Relaxed surfaces of PdHfZr (P4/nmm)

Miller indices refer to the conventional cell with roughly a = 3.3 Å, c = 31.7 Å. A slab's termination, or an adsorbate's site, needn't be the most stable one. Unless it was free, the lattice is the bulk crystal's, which may come from another functional.

A (001) slab (6 Hf, 6 Pd and 6 Zr atoms), relaxed in r2SCAN:
18
Lattice="3.3291 0 0 0 3.3291 0 0 0 45.3954" pbc="T T F"
Pd 2.497 2.497 7.508
Hf 0.832 0.832 8.889
Zr 2.497 2.497 10.934
Hf 0.832 0.832 12.978
Pd 2.497 2.497 14.583
Zr 0.832 0.832 16.345
Hf 2.497 2.497 18.328
Pd 0.832 0.832 19.956
Zr 2.497 2.497 21.685
Zr 0.832 0.832 23.711
Pd 2.497 2.497 25.439
Hf 0.832 0.832 27.067
Zr 2.497 2.497 29.051
Pd 0.832 0.832 30.812
Hf 2.497 2.497 32.417
Zr 0.832 0.832 34.461
Hf 2.497 2.497 36.506
Pd 0.832 0.832 37.888

A (001) slab with H added as an adsorbate (1 H, 24 Hf, 24 Pd and 24 Zr atoms), relaxed in r2SCAN with the first 36 atoms held:
73
Lattice="6.6581 0 0 0 6.6581 0 0 0 45.3954" pbc="T T F"
Pd 2.497 2.497 6.258
Pd 5.826 2.497 6.258
Pd 2.497 5.826 6.258
Pd 5.826 5.826 6.258
Hf 0.832 0.832 7.639
Hf 4.161 0.832 7.639
Hf 0.832 4.161 7.639
Hf 4.161 4.161 7.639
Zr 2.497 2.497 9.684
Zr 5.826 2.497 9.684
Zr 2.497 5.826 9.684
Zr 5.826 5.826 9.684
Hf 0.832 0.832 11.728
Hf 4.161 0.832 11.728
Hf 0.832 4.161 11.728
Hf 4.161 4.161 11.728
Pd 2.497 2.497 13.333
Pd 5.826 2.497 13.333
Pd 2.497 5.826 13.333
Pd 5.826 5.826 13.333
Zr 0.832 0.832 15.095
Zr 4.161 0.832 15.095
Zr 0.832 4.161 15.095
Zr 4.161 4.161 15.095
Hf 2.497 2.497 17.078
Hf 5.826 2.497 17.078
Hf 2.497 5.826 17.078
Hf 5.826 5.826 17.078
Pd 0.832 0.832 18.706
Pd 4.161 0.832 18.706
Pd 0.832 4.161 18.706
Pd 4.161 4.161 18.706
Zr 2.497 2.497 20.435
Zr 5.826 2.497 20.435
Zr 2.497 5.826 20.435
Zr 5.826 5.826 20.435
Zr 0.831 0.832 22.451
Zr 4.162 0.832 22.451
Zr 0.832 4.161 22.451
Zr 4.162 4.161 22.451
Pd 2.497 2.497 24.176
Pd 5.826 2.497 24.174
Pd 2.497 5.826 24.176
Pd 5.826 5.825 24.174
Hf 0.836 0.832 25.806
Hf 4.158 0.832 25.806
Hf 0.836 4.161 25.806
Hf 4.158 4.161 25.806
Zr 2.497 2.496 27.789
Zr 5.826 2.496 27.78
Zr 2.497 5.827 27.789
Zr 5.826 5.827 27.78
Pd 0.754 4.161 29.55
Pd 4.24 4.161 29.55
Pd 0.753 0.832 29.555
Pd 4.241 0.832 29.555
Hf 2.497 2.495 31.07
Hf 2.497 5.827 31.07
Hf 5.826 2.5 31.227
Hf 5.826 5.823 31.227
Zr 0.929 0.832 33.184
Zr 4.065 0.832 33.184
Zr 0.94 4.161 33.191
Zr 4.054 4.161 33.191
Hf 5.826 2.507 35.089
Hf 5.826 5.816 35.089
Hf 2.497 2.491 35.389
Hf 2.497 5.832 35.389
Pd 0.616 0.832 36.645
Pd 4.377 0.832 36.645
Pd 0.688 4.161 36.606
Pd 4.306 4.161 36.606
H 2.497 0.832 36.904

A (001) slab with H added as an adsorbate (1 H, 24 Hf, 24 Pd and 24 Zr atoms), relaxed in r2SCAN with the first 36 atoms held:
73
Lattice="6.6581 0 0 0 6.6581 0 0 0 45.3954" pbc="T T F"
Pd 2.497 2.497 6.258
Pd 5.826 2.497 6.258
Pd 2.497 5.826 6.258
Pd 5.826 5.826 6.258
Hf 0.832 0.832 7.639
Hf 4.161 0.832 7.639
Hf 0.832 4.161 7.639
Hf 4.161 4.161 7.639
Zr 2.497 2.497 9.684
Zr 5.826 2.497 9.684
Zr 2.497 5.826 9.684
Zr 5.826 5.826 9.684
Hf 0.832 0.832 11.728
Hf 4.161 0.832 11.728
Hf 0.832 4.161 11.728
Hf 4.161 4.161 11.728
Pd 2.497 2.497 13.333
Pd 5.826 2.497 13.333
Pd 2.497 5.826 13.333
Pd 5.826 5.826 13.333
Zr 0.832 0.832 15.095
Zr 4.161 0.832 15.095
Zr 0.832 4.161 15.095
Zr 4.161 4.161 15.095
Hf 2.497 2.497 17.078
Hf 5.826 2.497 17.078
Hf 2.497 5.826 17.078
Hf 5.826 5.826 17.078
Pd 0.832 0.832 18.706
Pd 4.161 0.832 18.706
Pd 0.832 4.161 18.706
Pd 4.161 4.161 18.706
Zr 2.497 2.497 20.435
Zr 5.826 2.497 20.435
Zr 2.497 5.826 20.435
Zr 5.826 5.826 20.435
Zr 0.833 0.832 22.454
Zr 4.162 0.832 22.454
Zr 0.833 4.161 22.454
Zr 4.162 4.161 22.454
Pd 2.497 2.497 24.179
Pd 5.827 2.497 24.181
Pd 2.498 5.826 24.18
Pd 5.827 5.826 24.18
Hf 0.833 0.832 25.812
Hf 4.163 0.832 25.812
Hf 0.833 4.161 25.812
Hf 4.163 4.161 25.812
Zr 2.498 2.497 27.792
Zr 5.827 2.497 27.792
Zr 2.496 5.826 27.792
Zr 5.826 5.826 27.793
Pd 0.841 0.846 29.551
Pd 4.155 0.843 29.552
Pd 0.841 4.148 29.551
Pd 4.155 4.151 29.552
Hf 5.832 5.826 31.136
Hf 2.498 2.497 31.179
Hf 5.828 2.497 31.164
Hf 2.502 5.826 31.152
Zr 0.83 0.81 33.201
Zr 4.172 0.807 33.194
Zr 0.83 4.183 33.201
Zr 4.172 4.186 33.194
Hf 2.509 2.497 35.205
Hf 2.498 5.826 35.24
Hf 5.806 2.497 35.261
Hf 5.859 5.826 35.279
Pd 4.144 0.809 36.621
Pd 0.838 0.935 36.608
Pd 0.838 4.059 36.608
Pd 4.144 4.184 36.621
H 0.206 2.497 37.413

A (001) slab with H added as an adsorbate (1 H, 24 Hf, 24 Pd and 24 Zr atoms), relaxed in r2SCAN with the first 36 atoms held:
73
Lattice="6.6581 0 0 0 6.6581 0 0 0 45.3954" pbc="T T F"
Pd 2.497 2.497 6.258
Pd 5.826 2.497 6.258
Pd 2.497 5.826 6.258
Pd 5.826 5.826 6.258
Hf 0.832 0.832 7.639
Hf 4.161 0.832 7.639
Hf 0.832 4.161 7.639
Hf 4.161 4.161 7.639
Zr 2.497 2.497 9.684
Zr 5.826 2.497 9.684
Zr 2.497 5.826 9.684
Zr 5.826 5.826 9.684
Hf 0.832 0.832 11.728
Hf 4.161 0.832 11.728
Hf 0.832 4.161 11.728
Hf 4.161 4.161 11.728
Pd 2.497 2.497 13.333
Pd 5.826 2.497 13.333
Pd 2.497 5.826 13.333
Pd 5.826 5.826 13.333
Zr 0.832 0.832 15.095
Zr 4.161 0.832 15.095
Zr 0.832 4.161 15.095
Zr 4.161 4.161 15.095
Hf 2.497 2.497 17.078
Hf 5.826 2.497 17.078
Hf 2.497 5.826 17.078
Hf 5.826 5.826 17.078
Pd 0.832 0.832 18.706
Pd 4.161 0.832 18.706
Pd 0.832 4.161 18.706
Pd 4.161 4.161 18.706
Zr 2.497 2.497 20.435
Zr 5.826 2.497 20.435
Zr 2.497 5.826 20.435
Zr 5.826 5.826 20.435
Zr 0.833 0.833 22.456
Zr 4.161 0.833 22.456
Zr 0.832 4.162 22.455
Zr 4.161 4.162 22.455
Pd 2.497 2.501 24.183
Pd 5.826 2.501 24.185
Pd 2.497 5.827 24.183
Pd 5.826 5.828 24.184
Hf 0.831 0.837 25.815
Hf 4.163 0.837 25.815
Hf 0.831 4.166 25.817
Hf 4.163 4.166 25.817
Zr 2.497 2.502 27.796
Zr 5.826 2.501 27.8
Zr 2.497 5.832 27.795
Zr 5.826 5.83 27.8
Pd 0.879 0.835 29.565
Pd 4.115 0.835 29.565
Pd 0.878 4.171 29.561
Pd 4.115 4.171 29.561
Hf 5.826 2.506 31.115
Hf 5.826 5.833 31.121
Hf 2.497 2.504 31.212
Hf 2.497 5.833 31.217
Zr 0.759 0.845 33.203
Zr 4.234 0.845 33.203
Zr 0.766 4.167 33.209
Zr 4.228 4.167 33.209
Hf 2.497 2.489 35.17
Hf 2.497 5.852 35.16
Hf 5.826 2.532 35.327
Hf 5.826 5.809 35.32
Pd 0.875 0.836 36.615
Pd 4.119 0.836 36.615
Pd 1.054 4.176 36.624
Pd 3.94 4.176 36.624
H 2.497 4.17 37.75

A (001) slab with H added as an adsorbate (1 H, 24 Hf, 24 Pd and 24 Zr atoms), relaxed in r2SCAN with the first 36 atoms held:
73
Lattice="6.6581 0 0 0 6.6581 0 0 0 45.3954" pbc="T T F"
Pd 2.497 2.497 6.258
Pd 5.826 2.497 6.258
Pd 2.497 5.826 6.258
Pd 5.826 5.826 6.258
Hf 0.832 0.832 7.639
Hf 4.161 0.832 7.639
Hf 0.832 4.161 7.639
Hf 4.161 4.161 7.639
Zr 2.497 2.497 9.684
Zr 5.826 2.497 9.684
Zr 2.497 5.826 9.684
Zr 5.826 5.826 9.684
Hf 0.832 0.832 11.728
Hf 4.161 0.832 11.728
Hf 0.832 4.161 11.728
Hf 4.161 4.161 11.728
Pd 2.497 2.497 13.333
Pd 5.826 2.497 13.333
Pd 2.497 5.826 13.333
Pd 5.826 5.826 13.333
Zr 0.832 0.832 15.095
Zr 4.161 0.832 15.095
Zr 0.832 4.161 15.095
Zr 4.161 4.161 15.095
Hf 2.497 2.497 17.078
Hf 5.826 2.497 17.078
Hf 2.497 5.826 17.078
Hf 5.826 5.826 17.078
Pd 0.832 0.832 18.706
Pd 4.161 0.832 18.706
Pd 0.832 4.161 18.706
Pd 4.161 4.161 18.706
Zr 2.497 2.497 20.435
Zr 5.826 2.497 20.435
Zr 2.497 5.826 20.435
Zr 5.826 5.826 20.435
Zr 0.831 0.831 22.451
Zr 4.163 0.831 22.451
Zr 0.831 4.163 22.451
Zr 4.163 4.163 22.451
Pd 2.497 2.497 24.165
Pd 5.826 2.497 24.171
Pd 2.497 5.826 24.171
Pd 5.826 5.826 24.197
Hf 0.832 0.832 25.809
Hf 4.162 0.832 25.809
Hf 0.832 4.162 25.809
Hf 4.162 4.162 25.809
Zr 2.497 2.497 27.786
Zr 5.826 2.497 27.803
Zr 2.497 5.826 27.803
Zr 5.826 5.826 27.782
Pd 0.917 0.917 29.59
Pd 4.076 0.917 29.59
Pd 0.917 4.076 29.59
Pd 4.076 4.076 29.59
Hf 5.826 5.826 30.983
Hf 5.826 2.497 31.171
Hf 2.497 5.826 31.171
Hf 2.497 2.497 31.309
Zr 0.717 0.717 33.186
Zr 4.277 0.717 33.186
Zr 0.717 4.277 33.186
Zr 4.277 4.277 33.186
Hf 2.497 2.497 34.987
Hf 5.826 2.497 35.201
Hf 2.497 5.826 35.201
Hf 5.826 5.826 35.486
Pd 0.969 0.969 36.569
Pd 4.025 0.969 36.569
Pd 0.969 4.025 36.569
Pd 4.025 4.025 36.569
H 2.497 2.497 37.148
